Relaxed crystal structures

Y2MgH3 (P4/nmm), relaxed in r2SCAN:
{"group": "P4/nmm", "origin": 2, "cell": {"a": 3.658, "c": 13.812}, "sites": [["Y", "2c", 0.25, 0.25, 0.0945], ["Y", "2c", 0.25, 0.25, 0.7207], ["Mg", "2c", 0.25, 0.25, 0.4417], ["H", "2a", 0.75, 0.25, 0], ["H", "4f", 0.75, 0.25, 0.1896]]}

Y5Mg2H8 (I4/mmm), relaxed in r2SCAN:
{"group": "I4/mmm", "cell": {"a": 3.667, "c": 32.734}, "sites": [["Y", "2a", 0, 0, 0], ["Y", "4e", 0, 0, 0.4206], ["Y", "4e", 0, 0, 0.157], ["Mg", "4e", 0, 0, 0.2746], ["H", "8g", 0, 0.5, 0.0396], ["H", "8g", 0, 0.5, 0.1196]]}

Y5Mg3H8 (P4/mmm), relaxed in r2SCAN:
{"group": "P4/mmm", "cell": {"a": 3.653, "c": 18.274}, "sites": [["Y", "1a", 0, 0, 0], ["Y", "2h", 0.5, 0.5, 0.1422], ["Y", "2g", 0, 0, 0.2822], ["Mg", "2h", 0.5, 0.5, 0.4057], ["Mg", "1b", 0, 0, 0.5], ["H", "4i", 0, 0.5, 0.071], ["H", "4i", 0, 0.5, 0.2151]]}
